Relaxed structures from a DFT study of the gas-phase reaction SiCl3(CH2CH2CH3) + Si(O)(OSiH3)3 → SiCl3(CHCH2CH3) + Si(OH)(OSiH3)3; second reactant: a molecular model of a non-bridging oxygen, surface modeled: silica

They can include metastable forms and fragments. Learned potentials proposed many of the starting structures.

A free molecule (3 C, 3 Cl, 6 H and 1 Si atoms, doublet), relaxed in ωB97X-D3(BJ):
13
pbc="F F F"
C 1.895 0.18 0.426
H 2.597 -0.295 1.128
H 1.612 1.162 0.836
H 2.424 0.349 -0.525
C 0.654 -0.701 0.217
H 0.975 -1.692 -0.159
H 0.162 -0.886 1.187
C -0.314 -0.108 -0.759
H 0.045 0.092 -1.775
Si -2.009 0.342 -0.298
Cl -2.977 1.218 -1.855
Cl -3.071 -1.294 0.295
Cl -1.994 1.632 1.282

The products' complex (3 C, 3 Cl, 16 H, 4 O and 5 Si atoms, doublet), relaxed in ωB97X-D3(BJ):
31
pbc="F F F"
C 2.223 1.562 2.593
H 2.924 1.025 3.251
H 2.151 2.603 2.947
H 2.651 1.576 1.578
C 0.849 0.885 2.589
H 0.442 0.827 3.613
H 0.969 -0.165 2.254
C -0.13 1.545 1.672
H -1.05 -1.454 1.044
H 0.244 1.917 0.713
Si -1.901 1.68 2.015
Cl -2.821 -0.159 2.067
Cl -2.847 2.804 0.613
Cl -2.235 2.503 3.848
O -0.323 -1.754 0.485
Si 0.001 -0.869 -0.844
O 1.407 -0.078 -0.679
Si 2.86 -0.139 -1.448
H 2.707 0.243 -2.874
H 3.757 0.827 -0.769
H 3.438 -1.504 -1.359
O -1.186 0.209 -1.091
Si -2.477 0.431 -2.085
H -2.381 -0.511 -3.231
H -3.729 0.167 -1.336
H -2.466 1.824 -2.588
O 0.156 -1.868 -2.116
Si -0.632 -3.23 -2.601
H 0.11 -4.43 -2.145
H -2.005 -3.248 -2.032
H -0.706 -3.217 -4.082
